Relaxed structures: P63/mmc Ta2GaC(0001) on P42/mnm MgF2(101)

6 cells of Ta2GaC(0001) on 2 of MgF2(101), with [1-100] along [10-1]; the film is strained by +2.5% and −1.3% in the plane and −0.5% along its normal. The learned potential PET-MAD placed the film on the substrate, for up to three pairs of terminations. DFT then relaxed up to 6 Å on each side of the interface, with the rest of the substrate held and the rest of the film rigid, and the same atoms of each slab alone.

The interface (12 C, 64 F, 12 Ga, 32 Mg and 24 Ta atoms), relaxed in r2SCAN+rVV10:
144
Lattice="0 5.495 0 -9.1727 0 0 0 0 46.08" pbc="T T F"
F -8.264 2.258 6.687
F -3.678 2.258 6.687
F -7.792 5.004 6.685
F -3.205 5.004 6.685
Mg -9.043 0.723 7.474
Mg -4.457 0.723 7.474
Mg -7.01 3.471 7.473
Mg -2.424 3.471 7.473
F -5.986 1.837 8.14
F -1.399 1.837 8.14
F -5.483 4.585 8.141
F -0.896 4.585 8.141
F -8.271 0.598 9.264
F -3.684 0.598 9.264
F -7.782 3.345 9.264
F -3.196 3.345 9.264
Mg -6.859 1.75 9.974
Mg -2.273 1.75 9.974
Mg -4.607 4.497 9.974
Mg -0.021 4.497 9.974
F -5.982 0.156 10.739
F -1.395 0.156 10.739
F -5.484 2.903 10.739
F -0.897 2.903 10.739
F -7.784 1.682 11.749
F -3.198 1.682 11.749
F -8.268 4.429 11.749
F -3.682 4.429 11.749
Mg -6.88 0.093 12.514
Mg -2.293 0.093 12.514
Mg -4.586 2.84 12.514
Mg 0 2.84 12.514
F -5.491 1.252 13.279
F -0.905 1.252 13.279
F -5.975 3.999 13.279
F -1.388 3.999 13.279
F -7.784 0.015 14.275
F -3.198 0.015 14.275
F -8.268 2.762 14.275
F -3.682 2.762 14.275
Mg -4.586 1.173 15.04
Mg 0 1.173 15.04
Mg -6.88 3.921 15.04
Mg -2.293 3.921 15.04
F -5.975 2.332 15.805
F -1.388 2.332 15.805
F -5.491 5.08 15.805
F -0.905 5.08 15.805
F -8.268 1.095 16.802
F -3.682 1.095 16.802
F -7.784 3.842 16.802
F -3.198 3.842 16.802
Mg -6.88 2.254 17.566
Mg -2.293 2.254 17.566
Mg -4.586 5.001 17.566
Mg 0 5.001 17.566
F -5.975 0.665 18.331
F -1.388 0.665 18.331
F -5.491 3.413 18.331
F -0.905 3.413 18.331
F -7.784 2.175 19.328
F -3.198 2.175 19.328
F -8.268 4.923 19.328
F -3.682 4.923 19.328
Mg -6.88 0.587 20.092
Mg -2.293 0.587 20.092
Mg -4.586 3.334 20.092
Mg 0 3.334 20.092
F -5.501 1.751 20.866
F -0.918 1.754 20.875
F -5.964 4.498 20.866
F -1.376 4.501 20.875
F -7.805 0.49 21.847
F -3.66 3.237 21.847
F -3.206 0.497 21.861
F -8.26 3.245 21.861
Mg -4.593 1.667 22.631
Mg -0.009 1.66 22.648
Mg -6.873 4.414 22.631
Mg -2.285 4.407 22.648
F -5.514 0.101 23.423
F -5.952 2.848 23.423
F -0.92 0.086 23.461
F -1.374 2.833 23.461
F -8.187 1.549 24.346
F -3.278 4.297 24.346
F -3.648 1.55 24.392
F -7.818 4.298 24.392
Mg -4.555 0.013 25.194
Mg -2.368 2.727 25.218
Mg -6.911 2.76 25.195
Mg -9.099 5.475 25.216
F -6.031 1.183 25.888
F -5.436 3.931 25.888
F -1.036 1.399 25.951
F -1.257 4.146 25.951
Ta -6.513 1.305 28.033
Ta -0.36 1.322 28.045
Ta -4.955 4.053 28.033
Ta -1.936 4.07 28.045
Ta -3.452 1.372 28.178
Ta -8.016 4.119 28.177
C -1.902 0.41 29.234
C -0.394 3.158 29.234
C -4.98 0.391 29.262
C -8.021 0.465 29.312
C -6.488 3.138 29.263
C -3.447 3.213 29.312
Ta -8.034 2.241 30.505
Ta -1.898 2.248 30.499
Ta -4.981 2.254 30.51
Ta -6.487 5.002 30.511
Ta -3.435 4.989 30.505
Ta -0.397 4.995 30.499
Ga -6.498 1.295 32.662
Ga -3.441 1.295 32.662
Ga -0.383 1.295 32.662
Ga -8.027 4.042 32.662
Ga -4.97 4.042 32.662
Ga -1.912 4.042 32.662
Ta -8.028 2.256 34.804
Ta -4.97 2.256 34.804
Ta -1.912 2.256 34.804
Ta -6.499 5.003 34.804
Ta -3.441 5.003 34.804
Ta -0.384 5.003 34.804
C -8.026 0.429 36.05
C -4.968 0.429 36.05
C -1.911 0.429 36.05
C -6.497 3.176 36.05
C -3.44 3.176 36.05
C -0.382 3.176 36.05
Ta -6.498 1.356 37.278
Ta -3.44 1.356 37.278
Ta -0.383 1.356 37.278
Ta -8.027 4.104 37.278
Ta -4.969 4.104 37.278
Ta -1.912 4.104 37.278
Ga -8.025 2.276 39.395
Ga -4.968 2.276 39.395
Ga -1.91 2.276 39.395
Ga -6.497 5.023 39.395
Ga -3.439 5.023 39.395
Ga -0.382 5.023 39.395

The strained slab of P63/mmc Ta2GaC(0001) alone (12 C, 12 Ga and 24 Ta atoms), relaxed in r2SCAN+rVV10:
48
Lattice="0 5.495 0 -9.1727 0 0 0 0 25.6" pbc="T T F"
Ta -6.501 1.286 7.17
Ta -3.444 1.286 7.17
Ta -0.386 1.286 7.17
Ta -8.03 4.034 7.17
Ta -4.973 4.034 7.17
Ta -1.915 4.034 7.17
C -8.03 0.374 8.337
C -4.972 0.374 8.337
C -1.915 0.374 8.337
C -6.501 3.122 8.337
C -3.444 3.122 8.337
C -0.386 3.122 8.337
Ta -8.03 2.208 9.583
Ta -4.973 2.208 9.583
Ta -1.915 2.208 9.583
Ta -6.501 4.955 9.583
Ta -3.444 4.955 9.583
Ta -0.386 4.955 9.583
Ga -6.501 1.243 11.738
Ga -3.443 1.243 11.738
Ga -0.386 1.243 11.738
Ga -8.03 3.99 11.738
Ga -4.972 3.99 11.738
Ga -1.915 3.99 11.738
Ta -8.03 2.204 13.88
Ta -4.973 2.204 13.88
Ta -1.915 2.204 13.88
Ta -6.502 4.952 13.88
Ta -3.444 4.952 13.88
Ta -0.386 4.952 13.88
C -8.029 0.377 15.126
C -4.971 0.377 15.126
C -1.914 0.377 15.126
C -6.5 3.124 15.126
C -3.442 3.124 15.126
C -0.385 3.124 15.126
Ta -6.501 1.304 16.355
Ta -3.443 1.304 16.355
Ta -0.386 1.304 16.355
Ta -8.029 4.052 16.355
Ta -4.972 4.052 16.355
Ta -1.914 4.052 16.355
Ga -8.028 2.224 18.471
Ga -4.971 2.224 18.471
Ga -1.913 2.224 18.471
Ga -6.499 4.971 18.471
Ga -3.442 4.971 18.471
Ga -0.384 4.971 18.471

The interface (12 C, 64 F, 12 Ga, 32 Mg and 24 Ta atoms), relaxed in r2SCAN+rVV10:
144
Lattice="0 5.495 0 -9.1727 0 0 0 0 46.08" pbc="T T F"
F -8.264 2.258 6.778
F -3.678 2.258 6.778
F -7.792 5.004 6.776
F -3.205 5.004 6.776
Mg -9.043 0.723 7.565
Mg -4.457 0.723 7.565
Mg -7.01 3.471 7.564
Mg -2.424 3.471 7.564
F -5.986 1.837 8.231
F -1.399 1.837 8.231
F -5.483 4.585 8.232
F -0.896 4.585 8.232
F -8.271 0.598 9.355
F -3.684 0.598 9.355
F -7.782 3.345 9.355
F -3.196 3.345 9.355
Mg -6.859 1.75 10.065
Mg -2.273 1.75 10.065
Mg -4.607 4.497 10.065
Mg -0.021 4.497 10.065
F -5.982 0.156 10.83
F -1.395 0.156 10.83
F -5.484 2.903 10.83
F -0.897 2.903 10.83
F -7.784 1.682 11.84
F -3.198 1.682 11.84
F -8.268 4.429 11.84
F -3.682 4.429 11.84
Mg -6.88 0.093 12.605
Mg -2.293 0.093 12.605
Mg -4.586 2.84 12.605
Mg 0 2.84 12.605
F -5.491 1.252 13.37
F -0.905 1.252 13.37
F -5.975 3.999 13.37
F -1.388 3.999 13.37
F -7.784 0.015 14.366
F -3.198 0.015 14.366
F -8.268 2.762 14.366
F -3.682 2.762 14.366
Mg -4.586 1.173 15.131
Mg 0 1.173 15.131
Mg -6.88 3.921 15.131
Mg -2.293 3.921 15.131
F -5.975 2.332 15.896
F -1.388 2.332 15.896
F -5.491 5.08 15.896
F -0.905 5.08 15.896
F -8.268 1.095 16.893
F -3.682 1.095 16.893
F -7.784 3.842 16.893
F -3.198 3.842 16.893
Mg -6.88 2.254 17.657
Mg -2.293 2.254 17.657
Mg -4.586 5.001 17.657
Mg 0 5.001 17.657
F -5.975 0.665 18.422
F -1.388 0.665 18.422
F -5.491 3.413 18.422
F -0.905 3.413 18.422
F -7.784 2.175 19.419
F -3.198 2.175 19.419
F -8.268 4.923 19.419
F -3.682 4.923 19.419
Mg -6.88 0.587 20.183
Mg -2.293 0.587 20.183
Mg -4.586 3.334 20.183
Mg 0 3.334 20.183
F -5.516 1.764 20.96
F -0.916 1.754 20.978
F -5.95 4.512 20.96
F -1.377 4.502 20.978
F -7.798 0.493 21.943
F -3.232 0.496 21.936
F -8.234 3.243 21.936
F -3.668 3.24 21.942
Mg -9.153 1.675 22.744
Mg -4.613 1.672 22.716
Mg -6.853 4.42 22.716
Mg -2.313 4.423 22.744
F -5.515 0.112 23.546
F -0.961 0.128 23.549
F -5.952 2.859 23.546
F -1.333 2.876 23.549
F -3.627 1.577 24.419
F -7.839 4.325 24.419
F -8.191 1.545 24.474
F -3.275 4.293 24.474
Mg -4.541 0.074 25.319
Mg -2.307 2.682 25.27
Mg -6.926 2.822 25.319
Mg -9.16 5.43 25.27
F -6.084 1.199 26.068
F -0.99 1.407 26.099
F -5.383 3.946 26.067
F -1.305 4.155 26.098
Ga -3.461 0.986 27.851
Ga -8.007 3.734 27.851
Ga -6.537 1.277 28.077
Ga -0.374 1.409 28.1
Ga -4.93 4.024 28.077
Ga -1.922 4.156 28.1
Ta -8.036 0.256 30.089
Ta -4.976 0.286 30.14
Ta -6.491 3.034 30.14
Ta -3.431 3.004 30.089
Ta -1.913 0.319 30.151
Ta -0.382 3.067 30.151
C -8.025 2.097 31.341
C -4.962 2.111 31.344
C -3.443 4.845 31.341
C -6.505 4.858 31.344
C -1.911 2.126 31.364
C -0.384 4.873 31.364
Ta -6.498 1.182 32.565
Ta -3.446 1.191 32.579
Ta -0.378 1.194 32.571
Ta -8.022 3.939 32.579
Ta -4.969 3.929 32.565
Ta -1.917 3.941 32.571
Ga -8.028 0.247 34.712
Ga -4.97 0.247 34.712
Ga -1.912 0.247 34.712
Ga -6.499 2.994 34.712
Ga -3.441 2.994 34.712
Ga -0.384 2.994 34.712
Ta -6.497 1.197 36.835
Ta -3.439 1.197 36.835
Ta -0.382 1.197 36.835
Ta -8.025 3.944 36.835
Ta -4.968 3.944 36.835
Ta -1.91 3.944 36.835
C -8.023 2.122 38.058
C -4.965 2.122 38.058
C -1.908 2.122 38.058
C -6.494 4.869 38.058
C -3.437 4.869 38.058
C -0.379 4.869 38.058
Ta -8.023 0.288 39.32
Ta -4.966 0.288 39.32
Ta -1.908 0.288 39.32
Ta -6.495 3.036 39.32
Ta -3.437 3.036 39.32
Ta -0.38 3.036 39.32

The strained slab of P63/mmc Ta2GaC(0001) alone (12 C, 12 Ga and 24 Ta atoms), relaxed in r2SCAN+rVV10:
48
Lattice="0 5.495 0 -9.1727 0 0 0 0 25.6" pbc="T T F"
Ga -6.501 1.244 7.098
Ga -3.443 1.244 7.098
Ga -0.386 1.244 7.098
Ga -8.029 3.992 7.098
Ga -4.972 3.992 7.098
Ga -1.914 3.992 7.098
Ta -8.03 0.256 9.303
Ta -4.972 0.256 9.303
Ta -1.915 0.256 9.303
Ta -6.501 3.003 9.303
Ta -3.444 3.003 9.303
Ta -0.386 3.003 9.303
C -8.03 2.07 10.513
C -4.973 2.07 10.513
C -1.915 2.07 10.513
C -6.501 4.817 10.513
C -3.444 4.817 10.513
C -0.386 4.817 10.513
Ta -6.501 1.147 11.727
Ta -3.444 1.147 11.727
Ta -0.386 1.147 11.727
Ta -8.03 3.895 11.727
Ta -4.973 3.895 11.727
Ta -1.915 3.895 11.727
Ga -8.031 0.21 13.863
Ga -4.973 0.21 13.863
Ga -1.916 0.21 13.863
Ga -6.502 2.957 13.863
Ga -3.445 2.957 13.863
Ga -0.387 2.957 13.863
Ta -6.5 1.16 15.986
Ta -3.442 1.16 15.986
Ta -0.385 1.16 15.986
Ta -8.029 3.907 15.986
Ta -4.971 3.907 15.986
Ta -1.914 3.907 15.986
C -8.026 2.085 17.209
C -4.969 2.085 17.209
C -1.911 2.085 17.209
C -6.497 4.832 17.209
C -3.44 4.832 17.209
C -0.382 4.832 17.209
Ta -8.027 0.251 18.471
Ta -4.969 0.251 18.471
Ta -1.911 0.251 18.471
Ta -6.498 2.999 18.471
Ta -3.44 2.999 18.471
Ta -0.383 2.999 18.471
